Relaxed structures from a DFT study of these cases:
- the reaction Si* + F* + HCOOH(g) → Si(HCOO)* + HF(g) at a top Si atom (originally bonded to 3 N and 1 F) on β-Si3N4(0001) with 6.0 F and 6.0 NH per nm²
- a top Si atom (originally bonded to 3 N and 1 F) carrying 1 HCOO (the surface has 1 F fewer) on β-Si3N4(0001) with 6.0 F and 6.0 NH per nm²

They can include metastable forms and reference structures, such as a clean host or a free molecule. Learned potentials proposed many of the starting structures, and made any amorphous part.

A slab (CF8H28N60O2Si45), relaxed in r2SCAN+rVV10 with the first 60 atoms held:
144
Lattice="13.1581 0 0 -6.5791 11.3953 0 0 0 27.5" pbc="T T F"
H 10.907 0.976 6
H 6.859 1.361 6
H 1.971 1.461 6
H 4.328 4.775 6
H 0.28 5.159 6
H 8.55 5.26 6
H -2.251 8.573 6
H 6.859 8.958 6
H 1.971 9.058 6
H 4.546 1.866 6.36
H -0.657 2.727 6.36
H 9.269 3.005 6.359
H -2.033 5.664 6.36
H 5.922 6.525 6.36
H 2.689 6.803 6.359
H 4.546 9.463 6.36
H -0.657 10.323 6.36
H -3.89 10.602 6.359
N 8.772 0 7.197
Si 10.487 0.212 7.197
Si 7.731 1.379 7.197
Si 1.52 2.207 7.197
N -0.203 2.392 7.197
N 4.609 2.426 7.197
N 8.752 2.779 7.197
N 2.193 3.798 7.197
Si 3.908 4.011 7.197
Si 1.152 5.177 7.197
Si 8.099 6.006 7.197
N -1.97 6.225 7.197
N 6.376 6.191 7.197
N 2.173 6.577 7.197
N -4.386 7.597 7.197
Si -2.672 7.809 7.197
Si 7.731 8.975 7.197
Si 1.52 9.804 7.197
N -0.203 9.989 7.197
N 4.609 10.023 7.197
N -4.406 10.375 7.197
N 4.386 0 8.649
N 10.985 1.02 8.649
N 1.97 1.372 8.649
N 6.783 1.406 8.649
Si 5.059 1.591 8.649
Si -1.152 2.42 8.649
Si 9.251 3.586 8.649
N -2.193 3.799 8.649
N 4.406 4.818 8.649
N 0.203 5.205 8.649
N 8.549 5.171 8.649
Si -1.52 5.389 8.649
Si 5.427 6.218 8.649
Si 2.672 7.384 8.649
N 4.386 7.597 8.649
N -2.173 8.617 8.649
N 1.97 8.969 8.649
N 6.782 9.003 8.649
Si 5.059 9.188 8.649
Si -1.152 10.017 8.649
Si -3.908 11.183 8.649
N 8.772 0 10.103
Si 10.488 0.201 10.091
Si 7.738 1.385 10.092
Si 1.509 2.208 10.096
N -0.219 2.387 10.103
N 4.62 2.414 10.104
N 8.755 2.793 10.103
N 2.193 3.795 10.106
Si 3.91 3.999 10.092
Si 1.161 5.182 10.091
Si 8.089 6.01 10.092
N -1.96 6.214 10.103
N 6.361 6.187 10.104
N 2.179 6.591 10.104
N -4.386 7.598 10.104
Si -2.67 7.799 10.092
Si 7.74 8.985 10.092
Si 1.51 9.808 10.092
N -0.218 9.985 10.104
N 4.621 10.012 10.104
N -4.403 10.393 10.102
N 10.951 1.027 11.535
N 1.976 1.39 11.549
N 6.792 1.371 11.535
N 4.374 4.825 11.535
N 0.214 5.172 11.534
N 8.572 5.196 11.535
N -2.204 8.622 11.535
N 1.996 8.996 11.535
N 6.796 8.977 11.537
Si 5.076 1.588 11.572
Si -1.168 2.409 11.564
Si 9.241 3.602 11.569
Si -1.502 5.388 11.568
Si 5.418 6.204 11.571
Si 2.666 7.402 11.57
Si 5.078 9.186 11.571
Si -1.161 10.002 11.571
Si -3.913 11.196 11.572
N 4.385 -0.001 11.673
N -2.195 3.8 11.669
N 4.388 7.598 11.673
N -0.156 2.37 12.946
N 4.607 2.496 12.945
N 8.688 2.742 12.943
N 6.439 6.152 12.946
N -1.963 6.295 12.945
N 2.107 6.546 12.945
N -0.14 9.951 12.945
N 4.614 10.1 12.946
N -4.446 10.32 12.946
Si 10.462 0.231 12.98
Si 7.724 1.351 12.982
Si 1.533 2.226 12.991
Si 3.887 4.027 12.98
Si 1.15 5.153 12.977
Si 8.125 6.011 12.983
Si -2.69 7.822 12.98
Si 7.731 8.937 12.981
Si 1.546 9.815 12.981
N 8.772 0.001 13.131
N 2.193 3.801 13.125
N -4.382 7.589 13.135
H 4.586 1.959 13.804
H -0.615 2.72 13.779
H 9.106 3.044 13.815
H -1.941 5.772 13.812
H 5.973 6.389 13.813
H 2.547 6.829 13.812
H 4.631 9.572 13.81
H -0.606 10.188 13.813
H -3.868 10.465 13.768
F 0.188 5.117 14.25
F -2.232 8.672 14.247
F 6.759 8.92 14.244
F 10.932 1.064 14.258
F 6.768 1.33 14.254
O 2.056 1.412 14.341
F 4.342 4.874 14.251
F 8.626 5.187 14.252
F 2.05 8.996 14.252
H 0.272 0.686 15.069
C 1.365 0.596 15.168
O -4.662 11.253 15.926

A slab (CF8H28N60O2Si45), relaxed in r2SCAN+rVV10 with the first 60 atoms held:
144
Lattice="13.1581 0 0 -6.5791 11.3953 0 0 0 27.5" pbc="T T F"
H 10.907 0.976 6
H 6.859 1.361 6
H 1.971 1.461 6
H 4.328 4.775 6
H 0.28 5.159 6
H 8.55 5.26 6
H -2.251 8.573 6
H 6.859 8.958 6
H 1.971 9.058 6
H 4.546 1.866 6.36
H -0.657 2.727 6.36
H 9.269 3.005 6.359
H -2.033 5.664 6.36
H 5.922 6.525 6.36
H 2.689 6.803 6.359
H 4.546 9.463 6.36
H -0.657 10.323 6.36
H -3.89 10.602 6.359
N 8.772 0 7.197
Si 10.487 0.212 7.197
Si 7.731 1.379 7.197
Si 1.52 2.207 7.197
N -0.203 2.392 7.197
N 4.609 2.426 7.197
N 8.752 2.779 7.197
N 2.193 3.798 7.197
Si 3.908 4.011 7.197
Si 1.152 5.177 7.197
Si 8.099 6.006 7.197
N -1.97 6.225 7.197
N 6.376 6.191 7.197
N 2.173 6.577 7.197
N -4.386 7.597 7.197
Si -2.672 7.809 7.197
Si 7.731 8.975 7.197
Si 1.52 9.804 7.197
N -0.203 9.989 7.197
N 4.609 10.023 7.197
N -4.406 10.375 7.197
N 4.386 0 8.649
N 10.985 1.02 8.649
N 1.97 1.372 8.649
N 6.783 1.406 8.649
Si 5.059 1.591 8.649
Si -1.152 2.42 8.649
Si 9.251 3.586 8.649
N -2.193 3.799 8.649
N 4.406 4.818 8.649
N 0.203 5.205 8.649
N 8.549 5.171 8.649
Si -1.52 5.389 8.649
Si 5.427 6.218 8.649
Si 2.672 7.384 8.649
N 4.386 7.597 8.649
N -2.173 8.617 8.649
N 1.97 8.969 8.649
N 6.782 9.003 8.649
Si 5.059 9.188 8.649
Si -1.152 10.017 8.649
Si -3.908 11.183 8.649
Si 10.489 0.201 10.091
Si 7.74 1.383 10.091
Si 1.511 2.207 10.099
N -0.217 2.387 10.102
N 4.62 2.415 10.103
N 8.753 2.793 10.102
N 2.193 3.795 10.108
Si 3.91 4.001 10.094
Si 1.16 5.182 10.092
Si 8.088 6.01 10.092
N -1.959 6.215 10.103
N 6.36 6.187 10.104
N 2.176 6.592 10.103
N -4.386 7.598 10.105
Si -2.669 7.799 10.091
Si 7.739 8.984 10.092
Si 1.51 9.807 10.092
N -0.218 9.984 10.103
N 4.621 10.012 10.104
N -4.403 10.393 10.103
N 2.194 11.394 10.102
N 10.949 1.03 11.534
N 6.796 1.366 11.533
N 4.362 4.833 11.535
N 0.213 5.171 11.536
N 8.572 5.197 11.535
N -2.204 8.623 11.535
N 1.993 8.994 11.536
N 6.793 8.974 11.537
N 1.989 1.393 11.557
Si 5.081 1.592 11.57
Si -1.169 2.413 11.561
Si 9.239 3.603 11.568
Si -1.503 5.388 11.569
Si 5.413 6.204 11.57
Si 2.664 7.398 11.57
Si 5.075 9.186 11.571
Si -1.159 10.003 11.57
Si -3.909 11.196 11.57
N 4.389 0 11.675
N 10.959 3.802 11.664
N 4.385 7.599 11.674
N -0.152 2.378 12.931
N 4.628 2.511 12.933
N 8.686 2.744 12.943
N 6.438 6.153 12.943
N -1.965 6.298 12.946
N 2.105 6.541 12.945
N -0.139 9.95 12.946
N 4.614 10.099 12.945
N -4.45 10.32 12.939
Si 10.465 0.232 12.979
Si 7.727 1.349 12.979
Si 1.533 2.223 12.997
Si 3.89 4.029 12.988
Si 1.146 5.146 12.982
Si 8.123 6.012 12.981
Si -2.693 7.824 12.979
Si 7.728 8.939 12.978
Si 1.549 9.814 12.981
N 8.774 0 13.134
N 2.194 3.796 13.142
N 8.773 7.591 13.135
H 4.69 2.04 13.829
H -0.629 2.574 13.802
H 9.12 3.033 13.81
H -1.943 5.771 13.811
H 5.965 6.36 13.814
H 2.563 6.809 13.807
H 4.626 9.571 13.809
H -0.598 10.224 13.806
H -3.927 10.525 13.78
F 4.345 4.905 14.237
F 10.929 1.074 14.253
F 6.767 1.322 14.251
F 0.188 5.124 14.256
F 8.621 5.192 14.254
F -2.241 8.674 14.252
F 6.774 8.93 14.256
F 2.053 8.995 14.253
O 1.847 1.346 14.388
C 2.547 1.581 15.505
O 3.537 2.251 15.593
H 2.1 1.042 16.353
